Relaxed point defects in Te2PoSeZn4 (I-4)

Each is one defect in a periodic cell, named by the atoms that it adds and removes. Nearby atoms may have rearranged, and its site needn't be the most stable one. Unless it was free, the lattice is the bulk crystal's, which may come from another functional.

One interstitial Zn atom (Po6Se6Te12Zn25, charge +2), relaxed in r2SCAN:
49
Lattice="3.0278 -9.0835 -6.0466 3.0278 9.0835 -6.0466 9.0835 -3.0278 6.0466" pbc="T T T"
Te 6.038 -3.02 -9.022
Zn 4.531 1.388 -7.771
Zn 4.411 -4.597 -7.487
Zn 7.81 -1.279 -7.499
Te 3.036 3.017 -6.056
Te 3.057 -9.091 -6.026
Po 6.062 -6.065 -6.009
Te 9.064 -3.022 -6.026
Po 6.01 0.01 -6.012
Zn 13.57 -4.369 -4.45
Zn 10.634 -1.587 -4.461
Zn 7.546 1.637 -4.474
Zn 4.65 4.453 -4.47
Zn 4.557 -7.643 -4.425
Zn 7.496 -4.424 -4.43
Zn 4.568 -1.648 -4.413
Se 6.066 -9.049 -3.039
Te 3.028 -6.013 -3.016
Te 9.078 -6.011 -3.005
Se 6.054 -3.019 -3.005
Se 12.077 -3.02 -3.03
Te 3.041 -0.005 -2.992
Te 9.066 0.003 -3.031
Se 6.033 2.998 -3.034
Zn 7.273 4.663 -1.775
Zn 10.69 1.567 -1.675
Zn 7.457 -7.575 -1.609
Zn 4.666 -4.48 -1.57
Zn 10.699 -4.48 -1.57
Zn 1.408 -1.559 -1.592
Zn 7.455 -1.547 -1.592
Zn 4.633 1.56 -1.566
Zn 10.565 -10.671 -1.444
Po 9.033 3.105 -0.06
Po 9.057 -9.038 0.008
Te 6.058 -6.052 -0.004
Te 12.083 -6.03 0.031
Po 3.033 -3 0.002
Po 9.054 -3.03 -0.007
Te 6.051 0 -0.003
Zn 10.543 -7.447 1.609
Zn 7.619 -4.679 1.581
Zn 10.554 -1.527 1.604
Zn 4.493 -1.383 1.59
Zn 7.508 1.447 1.592
Zn 10.513 1.487 1.551
Se 9.086 -6.042 3.029
Te 6.055 -3.035 2.993
Se 9.082 0.018 3.028

Se in place of one Zn atom (Po6Se7Te12Zn23, charge +2), relaxed in r2SCAN:
48
Lattice="3.0278 -9.0835 -6.0466 3.0278 9.0835 -6.0466 9.0835 -3.0278 6.0466" pbc="T T T"
Te 6.011 -2.954 -9.039
Zn 7.825 -1.528 -7.73
Zn 4.419 1.566 -7.667
Zn 4.419 -4.578 -7.643
Po 6.07 -0.097 -6.1
Po 6.017 -6.022 -6.026
Te 3.053 -2.985 -6.049
Te 9.094 -3.029 -6.018
Po 6.043 6.055 -6.031
Zn 4.583 -7.695 -4.479
Zn 7.527 -4.45 -4.453
Zn 13.581 -4.4 -4.488
Zn 10.753 -1.684 -4.517
Se 7.585 1.597 -4.488
Zn 4.478 4.521 -4.473
Zn 4.538 -1.657 -4.328
Se 6.091 -9.087 -3.073
Te 3.036 -6.074 -3.052
Te 9.106 -6.047 -3.043
Se 6.043 -3.076 -3
Se 12.147 -3.03 -2.988
Te 9.19 -0.169 -2.97
Te 3.013 0.014 -3.014
Te 9.081 6.057 -3.019
Se 5.842 3.183 -2.92
Zn 7.573 -7.709 -1.681
Zn 10.733 -10.563 -1.611
Zn 4.55 -4.497 -1.608
Zn 10.697 -4.493 -1.599
Zn 1.418 -1.56 -1.586
Zn 7.367 -1.596 -1.554
Zn 10.731 1.597 -1.582
Zn 7.462 4.523 -1.582
Zn 4.57 1.562 -1.543
Te 6.181 -6.045 -0.097
Po 9.139 -9.079 -0.004
Po 9.053 -3.038 -0.017
Te 0.014 -0.003 -0.018
Te 6.044 0.021 -0.018
Te 12.075 -0.014 0.013
Po 9.076 3.031 -0.02
Zn 10.581 -7.434 1.588
Zn 4.536 -1.425 1.561
Zn 10.52 -1.42 1.611
Zn 7.625 1.4 1.576
Zn 7.629 -4.629 1.678
Se 9.104 -6.062 3.022
Se 9.081 0.01 3.018

Te in place of one Zn atom (Po6Se6Te13Zn23, charge +2), relaxed in r2SCAN:
48
Lattice="3.0278 -9.0835 -6.0466 3.0278 9.0835 -6.0466 9.0835 -3.0278 6.0466" pbc="T T T"
Te 5.992 -2.95 -9.037
Zn 7.833 -1.545 -7.747
Zn 4.404 1.562 -7.688
Zn 4.413 -4.585 -7.637
Po 6.03 -0.132 -6.152
Te 3.038 -2.997 -6.052
Po 5.991 -6.025 -6
Te 9.089 -3.016 -6.005
Te 3.023 3.02 -6.022
Po 6.049 6.049 -6.04
Zn 4.563 -7.702 -4.47
Zn 7.525 -4.455 -4.456
Zn 13.582 -4.409 -4.499
Zn 10.774 -1.705 -4.519
Zn 4.46 4.552 -4.469
Te 7.578 1.659 -4.412
Zn 4.519 -1.657 -4.348
Se 6.088 -9.093 -3.082
Te 3.026 -6.07 -3.052
Te 9.122 -6.048 -3.064
Se 6.047 -3.053 -3.024
Se 12.154 -3.051 -2.997
Te 3.007 0.014 -3.017
Te 9.078 6.05 -3.026
Te 9.25 -0.241 -2.91
Se 5.751 3.251 -2.835
Zn 7.587 -7.715 -1.712
Zn 10.729 -10.567 -1.615
Zn 4.566 -4.479 -1.642
Zn 10.695 -4.497 -1.601
Zn 1.416 -1.565 -1.59
Zn 10.753 1.584 -1.566
Zn 7.461 4.549 -1.557
Zn 7.372 -1.633 -1.524
Zn 4.527 1.546 -1.501
Te 6.255 -5.981 -0.181
Po 9.13 -9.086 -0.015
Po 9.084 -3.036 0.007
Te 6.055 0.02 -0.018
Po 9.08 3.026 -0.034
Zn 10.569 -7.445 1.577
Zn 4.537 -1.427 1.554
Zn 10.535 -1.396 1.612
Zn 7.64 1.398 1.57
Zn 7.653 -4.618 1.675
Se 9.103 -6.073 3.022
Se 9.081 0.008 3.019
Te 9.094 -3.036 6.021

Te in place of one Zn atom (Po6Se6Te13Zn23, charge +1, atomic moments summing to 0.6 μB), relaxed in r2SCAN:
48
Lattice="3.0278 -9.0835 -6.0466 3.0278 9.0835 -6.0466 9.0835 -3.0278 6.0466" pbc="T T T"
Te 5.981 -2.98 -9.055
Te 6.019 2.992 -9.083
Zn 7.689 -1.491 -7.673
Zn 4.397 -4.583 -7.639
Zn 4.422 1.456 -7.633
Po 6.067 -0.023 -6.073
Po 6.051 6.029 -6.058
Po 5.976 -6.04 -5.998
Te 9.058 -3.002 -6.013
Te 3.051 3.014 -6.019
Zn 4.548 -7.706 -4.456
Zn 7.521 -4.453 -4.459
Zn 13.558 -4.451 -4.499
Zn 10.755 -1.721 -4.529
Zn 4.576 -1.605 -4.452
Zn 4.458 4.543 -4.474
Te 7.876 1.978 -4.098
Se 6.053 -9.133 -3.08
Te 9.115 -6.063 -3.074
Te 9.076 6.029 -3.05
Se 12.136 -3.072 -3.021
Se 6.038 -3.041 -3.047
Te 3.006 -0.01 -3.032
Se 12.112 2.997 -3.035
Te 9.284 -0.243 -2.898
Se 5.724 3.264 -2.81
Zn 7.559 -7.74 -1.741
Zn 4.574 -4.489 -1.676
Zn 10.724 -10.588 -1.627
Zn 10.699 -4.517 -1.605
Zn 1.413 -1.581 -1.608
Zn 7.382 -1.629 -1.551
Zn 10.763 1.551 -1.552
Zn 7.424 4.564 -1.556
Zn 4.507 1.534 -1.517
Te 6.294 -5.957 -0.23
Po 9.058 3.013 -0.057
Po 9.117 -9.104 -0.031
Te 12.106 -6.044 0.004
Po 9.122 -3.001 -0.007
Te 6.04 0.007 -0.031
Te 12.112 6.022 -0.026
Zn 4.518 -1.438 1.548
Zn 10.559 -7.465 1.577
Zn 7.688 -4.605 1.614
Zn 10.564 -1.383 1.613
Zn 7.629 1.389 1.555
Se 9.074 -0.002 3.011

Po in place of one Zn atom (Po7Se6Te12Zn23, charge +2), loosely relaxed in r2SCAN:
48
Lattice="3.0278 -9.0835 -6.0466 3.0278 9.0835 -6.0466 9.0835 -3.0278 6.0466" pbc="T T T"
Te 5.999 -2.968 -9.049
Zn 7.82 -1.544 -7.755
Zn 4.394 1.55 -7.703
Zn 4.414 -4.587 -7.639
Po 5.982 -0.17 -6.19
Po 5.991 -6.028 -6.001
Te 9.079 -3.01 -6.009
Te 3.04 3.013 -6.017
Po 6.054 6.049 -6.038
Zn 4.561 -7.702 -4.467
Zn 7.527 -4.458 -4.458
Zn 13.585 -4.41 -4.493
Zn 10.75 -1.69 -4.517
Zn 4.477 4.54 -4.469
Zn 4.503 -1.671 -4.365
Po 7.55 1.669 -4.416
Se 6.087 -9.091 -3.08
Te 3.024 -6.068 -3.05
Te 9.126 -6.054 -3.073
Se 6.05 -3.04 -3.036
Se 12.136 -3.049 -3.014
Te 3.01 0.009 -3.017
Te 9.082 6.051 -3.025
Te 9.249 -0.226 -2.878
Se 5.776 3.249 -2.811
Zn 7.584 -7.708 -1.711
Zn 4.569 -4.462 -1.656
Zn 10.727 -10.564 -1.611
Zn 10.692 -4.5 -1.607
Zn 1.418 -1.564 -1.586
Zn 7.37 -1.64 -1.513
Zn 4.523 1.536 -1.493
Zn 10.776 1.594 -1.547
Zn 7.486 4.562 -1.53
Te 6.273 -5.939 -0.2
Po 9.119 -9.087 -0.016
Te 12.104 -6.042 -0.012
Po 9.099 -3.029 0.01
Te 6.055 0.019 -0.012
Po 9.089 3.021 -0.023
Zn 10.561 -7.454 1.576
Zn 4.535 -1.424 1.559
Zn 10.542 -1.391 1.615
Zn 7.644 1.393 1.573
Zn 7.672 -4.604 1.675
Se 9.107 -6.072 3.023
Se 9.083 0.004 3.022
Te 9.093 -3.037 6.023

Po in place of one Zn atom (Po7Se6Te12Zn23, charge +1, atomic moments summing to 0.5 μB), loosely relaxed in r2SCAN:
48
Lattice="3.0278 -9.0835 -6.0466 3.0278 9.0835 -6.0466 9.0835 -3.0278 6.0466" pbc="T T T"
Te 5.98 -2.987 -9.063
Te 6.013 2.993 -9.087
Zn 7.687 -1.494 -7.69
Zn 4.397 -4.582 -7.639
Zn 4.419 1.449 -7.645
Po 6.053 -0.04 -6.101
Po 6.052 6.028 -6.057
Po 5.968 -6.039 -5.989
Te 9.05 -2.984 -6.008
Te 3.067 3.006 -6.013
Zn 4.541 -7.708 -4.451
Zn 7.523 -4.453 -4.46
Zn 13.561 -4.449 -4.499
Zn 10.748 -1.708 -4.524
Zn 4.575 -1.609 -4.469
Zn 4.468 4.536 -4.47
Po 7.848 1.978 -4.107
Se 6.054 -9.132 -3.084
Te 9.125 -6.068 -3.086
Se 6.034 -3.036 -3.055
Se 12.131 -3.073 -3.03
Te 3.012 -0.016 -3.031
Se 12.111 2.992 -3.032
Te 9.288 -0.255 -2.866
Se 5.716 3.276 -2.77
Zn 7.558 -7.734 -1.745
Zn 4.569 -4.484 -1.688
Zn 10.722 -10.584 -1.624
Zn 10.696 -4.516 -1.61
Zn 1.413 -1.583 -1.608
Zn 7.379 -1.648 -1.537
Zn 4.494 1.524 -1.496
Zn 10.776 1.546 -1.538
Zn 7.433 4.587 -1.534
Te 6.313 -5.92 -0.269
Po 9.065 3.015 -0.058
Po 9.109 -9.101 -0.033
Te 12.098 -6.046 -0.002
Po 9.131 -3.003 0.005
Te 6.044 0.004 -0.027
Te 12.112 6.023 -0.028
Zn 4.517 -1.437 1.548
Zn 10.556 -7.466 1.573
Zn 7.693 -4.606 1.615
Zn 10.574 -1.382 1.618
Zn 7.641 1.386 1.552
Te 6.051 -3.053 2.995
Se 9.078 -0.005 3.012

Zn in place of one Se atom (Po6Se5Te12Zn25, charge +2), loosely relaxed in r2SCAN:
48
Lattice="3.0278 -9.0835 -6.0466 3.0278 9.0835 -6.0466 9.0835 -3.0278 6.0466" pbc="T T T"
Te 6.064 -3.012 -9.028
Zn 7.751 -1.462 -7.702
Zn 4.425 1.488 -7.709
Zn 4.397 -4.575 -7.648
Po 6.034 -6.013 -6.053
Po 5.978 -0.071 -6.105
Te 9.041 -2.978 -5.996
Po 12.106 -0.008 -6.046
Zn 7.75 1.327 -4.732
Zn 4.343 4.624 -4.666
Zn 4.577 -7.672 -4.472
Zn 7.547 -4.481 -4.423
Zn 13.604 -4.419 -4.434
Zn 4.562 -1.7 -4.436
Zn 10.646 -1.594 -4.421
Zn 5.432 2.353 -3.712
Te 3.019 -6.061 -3.054
Te 2.964 -0.069 -3.058
Se 6.062 -9.04 -3.031
Te 9.092 -6.053 -3.004
Se 6.05 -3.068 -3.032
Se 12.1 -3.039 -3.033
Te 9.05 -0.026 -2.978
Se 12.113 3.008 -3.032
Zn 10.687 1.584 -1.662
Zn 10.753 -10.51 -1.594
Zn 7.489 -7.609 -1.583
Zn 4.635 -4.542 -1.64
Zn 10.704 -4.486 -1.588
Zn 7.417 -1.621 -1.577
Zn 1.362 -1.616 -1.539
Zn 4.403 1.359 -1.438
Zn 7.918 4.939 -1.176
Te 12.093 -6.065 -0.015
Te 6.064 -6.042 -0.01
Po 9.057 -3.052 -0.004
Po 3.073 -3.045 0.008
Te 12.038 -0.054 -0.046
Te 0.006 -0.003 -0.002
Te 6.054 -0.009 -0.014
Po 9.128 2.971 0.049
Zn 10.548 -7.471 1.57
Zn 7.627 -4.677 1.607
Zn 4.473 -1.363 1.612
Zn 10.483 -1.431 1.595
Zn 7.555 1.41 1.621
Te 6.121 -2.958 2.971
Se 9.086 0.025 3.004

Zn in place of one Se atom (Po6Se5Te12Zn25, charge -2), relaxed in r2SCAN:
48
Lattice="3.0278 -9.0835 -6.0466 3.0278 9.0835 -6.0466 9.0835 -3.0278 6.0466" pbc="T T T"
Te 6.071 -0.028 -12.013
Te 6.29 -3.239 -9.11
Se 9.088 -0.052 -9.028
Te 5.996 3.049 -9.005
Zn 4.536 -4.545 -7.626
Zn 7.693 -1.591 -7.602
Zn 4.368 1.369 -7.646
Te 3.038 -3.007 -6.066
Po 6.085 -0.002 -6.093
Te 9.174 -3.043 -5.987
Po 12.118 -0.021 -6.014
Po 6.024 6.033 -6.022
Po 5.973 -6.086 -5.929
Zn 7.07 2.263 -4.766
Zn 5.023 3.754 -4.74
Zn 7.536 -4.431 -4.48
Zn 4.565 -1.544 -4.474
Zn 10.521 -1.526 -4.36
Zn 4.548 -7.673 -4.334
Zn 13.722 -4.569 -4.316
Se 12.088 -3.071 -3.067
Se 6.066 -2.965 -3.075
Te 8.884 0.218 -3.14
Se 12.061 3.007 -3.05
Te 9.094 -6.076 -3.034
Te 2.917 -0.066 -3.002
Zn 6.078 3.026 -2.617
Zn 4.51 1.61 -1.658
Zn 10.804 -10.525 -1.559
Zn 7.5 -7.654 -1.606
Zn 10.685 -4.486 -1.599
Zn 4.663 -4.389 -1.624
Zn 1.347 -1.607 -1.579
Zn 7.436 -1.419 -1.646
Zn 10.584 1.556 -1.642
Zn 7.607 4.466 -1.635
Te 6.12 -5.993 -0.112
Po 9.054 -2.965 -0.063
Te 12.026 -0.052 -0.106
Te 5.974 -0.004 0.027
Po 9.167 3.042 0.108
Zn 10.56 -7.454 1.579
Zn 7.619 -4.605 1.561
Zn 4.532 -1.467 1.632
Zn 10.553 -1.416 1.595
Zn 7.615 1.378 1.559
Se 9.137 0.037 3.044
Te 6.186 -2.978 3.076

Zn in place of one Se atom (Po6Se5Te12Zn25, charge -4), loosely relaxed in r2SCAN:
48
Lattice="3.0278 -9.0835 -6.0466 3.0278 9.0835 -6.0466 9.0835 -3.0278 6.0466" pbc="T T T"
Te 5.978 -2.986 -9.092
Se 9.087 -0.056 -9.059
Te 6.013 3.019 -9.047
Zn 4.515 -4.578 -7.581
Zn 7.605 -1.533 -7.556
Zn 4.375 1.436 -7.565
Te 9.125 -3.159 -6.144
Po 12.115 -0.055 -6.081
Te 3.047 3.156 -6.083
Po 6.043 -6.108 -5.957
Te 3.029 -3.024 -6.01
Po 6.137 0.102 -6.011
Zn 13.467 -4.541 -4.522
Zn 7.516 -4.36 -4.488
Zn 10.554 -1.732 -4.505
Zn 4.569 -1.474 -4.47
Zn 4.549 -7.713 -4.415
Zn 4.846 4.485 -4.121
Zn 7.773 2.183 -3.93
Zn 5.355 2.141 -3.777
Te 9.135 -6.057 -3.07
Te 9.088 -0.084 -3.102
Se 12.016 2.981 -3.059
Se 6.029 -2.983 -3.028
Se 12.094 -3.042 -3.026
Te 3.03 0.053 -2.937
Te 9.073 5.957 -2.936
Zn 6.578 3.8 -2.395
Zn 10.731 -10.606 -1.696
Zn 7.515 -7.622 -1.659
Zn 1.362 -1.556 -1.718
Zn 4.632 -4.462 -1.58
Zn 10.698 -4.5 -1.586
Zn 7.468 -1.525 -1.595
Zn 10.536 1.513 -1.551
Zn 5.212 1.958 -1.367
Te 6.126 -6.052 -0.1
Po 8.896 3.133 -0.149
Po 2.979 -2.981 -0.042
Po 9.13 -2.98 0.009
Te 12.091 6.014 0.004
Te 6.107 -0.079 0.135
Zn 10.505 -7.482 1.585
Zn 7.586 -4.584 1.558
Zn 4.547 -1.527 1.647
Zn 10.698 -1.355 1.575
Zn 7.777 1.414 1.553
Se 9.176 0.011 3.053

Zn in place of one Se atom (Po6Se5Te12Zn25, charge +1, atomic moments summing to 0.5 μB), relaxed in r2SCAN:
48
Lattice="3.0278 -9.0835 -6.0466 3.0278 9.0835 -6.0466 9.0835 -3.0278 6.0466" pbc="T T T"
Te 6.109 -3.097 -9.083
Se 9.062 0.009 -9.068
Te 6.023 3.018 -9.079
Zn 7.677 -1.481 -7.695
Zn 4.395 1.474 -7.682
Zn 4.435 -4.601 -7.633
Po 5.972 -0.058 -6.105
Po 6.022 -6.087 -6.041
Te 9.01 -3.004 -6.004
Po 12.09 -0.019 -6.044
Zn 7.613 1.523 -4.73
Zn 4.548 4.497 -4.682
Zn 4.547 -7.68 -4.451
Zn 7.49 -4.505 -4.444
Zn 13.598 -4.464 -4.426
Zn 4.526 -1.649 -4.438
Zn 10.601 -1.6 -4.428
Zn 5.732 2.669 -3.305
Se 6.043 -3.042 -3.056
Se 12.09 2.999 -3.057
Te 9.088 -6.069 -3.031
Se 12.084 -3.048 -3.047
Te 2.963 -0.049 -3.022
Te 8.988 0.036 -3.041
Zn 4.635 -4.509 -1.654
Zn 10.679 1.545 -1.68
Zn 10.733 -10.537 -1.577
Zn 7.488 -7.632 -1.613
Zn 10.693 -4.503 -1.6
Zn 1.337 -1.582 -1.606
Zn 7.413 -1.582 -1.595
Zn 4.583 1.45 -1.52
Zn 7.868 4.879 -1.18
Te 6.09 -6.025 -0.073
Po 3.062 -2.987 -0.063
Te 12.098 -6.071 -0.025
Po 9.07 -3.028 -0.026
Te 6.035 -0.058 0.036
Te 12.038 -0.037 -0.046
Po 9.114 2.936 0.046
Te 12.093 6.028 0.012
Zn 10.552 -7.478 1.564
Zn 7.634 -4.671 1.565
Zn 4.457 -1.402 1.629
Zn 10.521 -1.436 1.606
Zn 7.558 1.358 1.623
Te 6.103 -3.009 2.992
Se 9.085 -0.004 3.029

Zn in place of one Se atom (Po6Se5Te12Zn25, charge -1, atomic moments summing to 0.5 μB), relaxed in r2SCAN:
48
Lattice="3.0278 -9.0835 -6.0466 3.0278 9.0835 -6.0466 9.0835 -3.0278 6.0466" pbc="T T T"
Te 6.057 -0.025 -12.042
Te 6.277 -3.243 -9.158
Se 9.086 -0.031 -9.049
Te 6.02 3.049 -9.035
Zn 4.526 -4.54 -7.66
Zn 7.693 -1.587 -7.682
Zn 4.365 1.395 -7.688
Po 6.039 -0.056 -6.159
Te 3.051 -3.012 -6.07
Te 9.116 -2.983 -5.957
Po 12.109 -0.003 -6.024
Po 5.99 -6.052 -5.941
Zn 6.982 2.131 -4.83
Zn 5.077 3.862 -4.832
Zn 4.567 -1.566 -4.461
Zn 4.543 -7.683 -4.373
Zn 7.541 -4.426 -4.445
Zn 10.55 -1.5 -4.359
Zn 13.701 -4.552 -4.348
Se 12.078 -3.068 -3.083
Se 6.079 -2.964 -3.06
Te 8.882 0.218 -3.141
Te 9.091 -6.065 -3.016
Te 3.017 0.015 -2.989
Te 9.12 6.032 -2.949
Zn 6.069 3.043 -2.646
Zn 10.618 1.551 -1.679
Zn 10.739 -10.553 -1.567
Zn 7.477 -7.633 -1.598
Zn 10.695 -4.484 -1.589
Zn 4.685 -4.409 -1.638
Zn 1.365 -1.548 -1.622
Zn 7.484 -1.45 -1.641
Zn 4.608 1.543 -1.437
Zn 7.529 4.498 -1.423
Te 6.066 -6.018 -0.078
Te 12.047 -0.037 -0.11
Po 3.025 -3.002 -0.041
Po 9.069 -2.981 -0.03
Te 6.042 -0.064 0.089
Po 9.164 2.994 0.105
Zn 10.57 -7.45 1.569
Zn 7.592 -4.617 1.565
Zn 10.568 -1.401 1.6
Zn 7.62 1.377 1.618
Zn 4.506 -1.482 1.66
Se 9.058 -6.052 2.984
Se 9.121 0.003 3.064

Zn in place of one Se atom (Po6Se5Te12Zn25, charge -3, atomic moments summing to 0.5 μB), loosely relaxed in r2SCAN:
48
Lattice="3.0278 -9.0835 -6.0466 3.0278 9.0835 -6.0466 9.0835 -3.0278 6.0466" pbc="T T T"
Te 6.053 -3.013 -9.084
Se 9.083 -0.057 -9.046
Te 6.012 3.014 -9.045
Zn 4.5 -4.568 -7.609
Zn 4.388 1.413 -7.572
Zn 7.594 -1.458 -7.518
Te 9.107 -3.19 -6.191
Po 12.127 -0.054 -6.073
Te 3.042 -3.01 -6.023
Po 6.001 -6.099 -5.949
Po 6.132 0.212 -5.921
Zn 13.531 -4.53 -4.475
Zn 7.524 -4.388 -4.488
Zn 10.581 -1.749 -4.528
Zn 4.602 -1.477 -4.488
Zn 4.594 4.375 -4.49
Zn 4.542 -7.725 -4.392
Zn 7.954 2.55 -3.814
Zn 5.518 2.369 -3.685
Te 9.013 -0.063 -3.229
Te 9.122 -6.074 -3.066
Se 12.045 3.018 -3.076
Se 12.105 -3.065 -3.04
Se 6.038 -2.988 -3.05
Te 3.051 0.076 -2.956
Te 9.101 5.952 -2.918
Zn 6.7 3.509 -1.829
Zn 10.738 -10.604 -1.675
Zn 1.389 -1.54 -1.689
Zn 10.491 1.513 -1.719
Zn 7.514 -7.647 -1.644
Zn 4.628 -4.456 -1.608
Zn 10.696 -4.511 -1.6
Zn 7.473 -1.5 -1.63
Zn 4.908 1.736 -1.419
Te 12.001 0.092 -0.171
Te 6.147 -6.011 -0.12
Po 8.979 3.055 -0.075
Po 2.994 -2.985 -0.035
Po 9.138 -2.96 -0.027
Te 12.099 6.009 0.013
Te 6.077 -0.101 0.123
Zn 7.619 -4.545 1.537
Zn 10.526 -7.476 1.582
Zn 10.668 -1.348 1.564
Zn 7.724 1.374 1.569
Zn 4.562 -1.546 1.688
Se 9.162 0 3.051

Zn in place of one Te atom (Po6Se6Te11Zn25, charge -2), relaxed in r2SCAN:
48
Lattice="3.0278 -9.0835 -6.0466 3.0278 9.0835 -6.0466 9.0835 -3.0278 6.0466" pbc="T T T"
Te 6.027 -3.08 -9.077
Se 9.194 -0.153 -8.96
Zn 4.421 1.579 -8.229
Zn 7.615 -1.5 -7.596
Zn 4.435 -4.606 -7.546
Po 5.963 0.126 -6.222
Te 9.074 -3.067 -6.075
Te 3.113 -9.027 -5.919
Po 5.968 -6.153 -5.926
Te 2.984 -3.085 -5.941
Zn 4.624 -1.533 -4.571
Zn 7.51 1.631 -4.566
Zn 7.52 -4.473 -4.501
Zn 13.589 -4.457 -4.509
Zn 10.658 -1.622 -4.546
Zn 4.568 4.441 -4.54
Zn 4.511 -7.701 -3.87
Se 11.991 -3.163 -3.101
Se 6.184 -2.875 -3.135
Te 9.114 0.047 -3.11
Se 6.04 3.022 -3.061
Zn 3.066 -6.051 -3.029
Te 9.029 -6.103 -2.983
Te 3.041 0.013 -3.027
Se 12.016 3.168 -2.922
Zn 4.633 -4.511 -2.151
Zn 7.538 -1.477 -1.615
Zn 4.603 1.619 -1.566
Zn 10.707 1.551 -1.575
Zn 7.457 4.484 -1.637
Zn 10.719 -10.557 -1.49
Zn 7.483 -7.697 -1.451
Zn 10.689 -4.593 -1.544
Zn 1.421 -1.506 -1.493
Te 5.998 -5.983 -0.102
Po 3.101 -3.111 -0.1
Te 12.156 -0.065 -0.103
Po 9.091 -3.013 -0.001
Te 6.046 -0.004 -0.006
Po 9.039 2.99 -0.001
Po 9.221 -8.999 0.159
Zn 7.546 -4.646 1.547
Zn 4.489 -1.499 1.553
Zn 10.595 -1.368 1.574
Zn 7.578 1.388 1.641
Zn 10.66 -7.44 2.195
Te 6.088 -3.018 3.061
Se 9.084 -0.017 3.051

Zn in place of one Te atom (Po6Se6Te11Zn25, charge -4), relaxed in r2SCAN:
48
Lattice="3.0278 -9.0835 -6.0466 3.0278 9.0835 -6.0466 9.0835 -3.0278 6.0466" pbc="T T T"
Zn 5.923 2.968 -9.175
Te 6.033 -3.039 -9.099
Se 9.121 -0.101 -9.033
Zn 4.485 1.663 -7.927
Zn 4.426 -4.578 -7.597
Zn 7.629 -1.46 -7.627
Te 9.086 -3.042 -6.081
Po 5.994 0.058 -6.105
Te 3.099 -9.062 -6.016
Po 5.989 -6.141 -6.033
Zn 10.704 -1.579 -4.559
Zn 7.501 -4.477 -4.533
Zn 13.58 -4.39 -4.508
Zn 4.655 -1.613 -4.502
Zn 7.566 1.611 -4.547
Zn 4.579 4.473 -4.545
Zn 4.449 -7.579 -3.996
Se 12.034 -3.058 -3.092
Se 6.132 -3.018 -3.068
Te 9.122 0.014 -3.07
Se 6.092 3.038 -3.088
Te 9.001 -6.103 -3.023
Te 3.027 -0.02 -3.021
Se 12.068 3.075 -2.963
Zn 4.543 -4.811 -2.123
Zn 10.677 -4.508 -1.679
Zn 7.498 -1.548 -1.632
Zn 10.74 1.526 -1.579
Zn 4.63 1.637 -1.634
Zn 7.478 4.496 -1.634
Zn 10.641 -10.582 -1.489
Zn 7.434 -7.736 -1.476
Zn 1.405 -1.6 -1.491
Po 3.132 -3.172 -0.125
Te 6.036 -6.005 -0.042
Te 12.083 -5.989 -0.049
Po 9.057 -3.056 0.001
Te 12.06 -0.065 0.043
Te 6.014 -0.028 -0.035
Po 9.055 2.996 -0.002
Po 9.209 -8.957 0.105
Zn 4.39 -1.512 1.549
Zn 7.566 -4.73 1.615
Zn 10.498 -1.404 1.642
Zn 7.537 1.386 1.6
Zn 10.848 -7.379 1.983
Te 6.071 -3.02 3.02
Se 9.004 -0.003 3.069

Zn in place of one Te atom (Po6Se6Te11Zn25, charge -3, atomic moments summing to 0.5 μB), relaxed in r2SCAN:
48
Lattice="3.0278 -9.0835 -6.0466 3.0278 9.0835 -6.0466 9.0835 -3.0278 6.0466" pbc="T T T"
Te 6.034 -3.059 -9.103
Zn 5.942 2.976 -9.104
Se 9.156 -0.124 -9.008
Zn 4.417 1.565 -8.049
Zn 4.432 -4.589 -7.594
Zn 7.622 -1.478 -7.626
Po 5.975 0.074 -6.154
Te 9.081 -3.049 -6.086
Te 3.111 -9.026 -5.952
Po 5.981 -6.139 -5.999
Zn 10.685 -1.594 -4.559
Zn 7.538 1.617 -4.558
Zn 4.578 4.449 -4.556
Zn 7.515 -4.479 -4.532
Zn 13.585 -4.421 -4.517
Zn 4.631 -1.59 -4.534
Zn 4.51 -7.581 -3.91
Se 11.992 -3.129 -3.1
Se 6.154 -2.965 -3.111
Te 9.107 0.016 -3.088
Se 6.061 3.021 -3.078
Te 9.007 -6.115 -3.018
Te 3.024 -0.016 -3.03
Se 12.034 3.13 -2.949
Zn 4.589 -4.699 -2.2
Zn 10.657 -4.563 -1.617
Zn 7.506 -1.53 -1.62
Zn 10.718 1.539 -1.589
Zn 4.607 1.615 -1.607
Zn 7.463 4.488 -1.641
Zn 10.684 -10.574 -1.49
Zn 7.464 -7.729 -1.47
Zn 1.397 -1.551 -1.479
Te 6.015 -6.005 -0.084
Po 3.116 -3.15 -0.13
Te 12.073 -6.049 0.006
Po 9.071 -3.036 -0.002
Te 12.093 -0.074 -0.033
Te 6.024 -0.021 -0.029
Po 9.046 2.995 -0.009
Po 9.224 -8.974 0.13
Zn 4.434 -1.514 1.541
Zn 7.546 -4.685 1.57
Zn 10.54 -1.389 1.61
Zn 7.558 1.384 1.606
Zn 10.783 -7.371 2.085
Te 6.077 -3.018 3.038
Se 9.04 -0.009 3.053
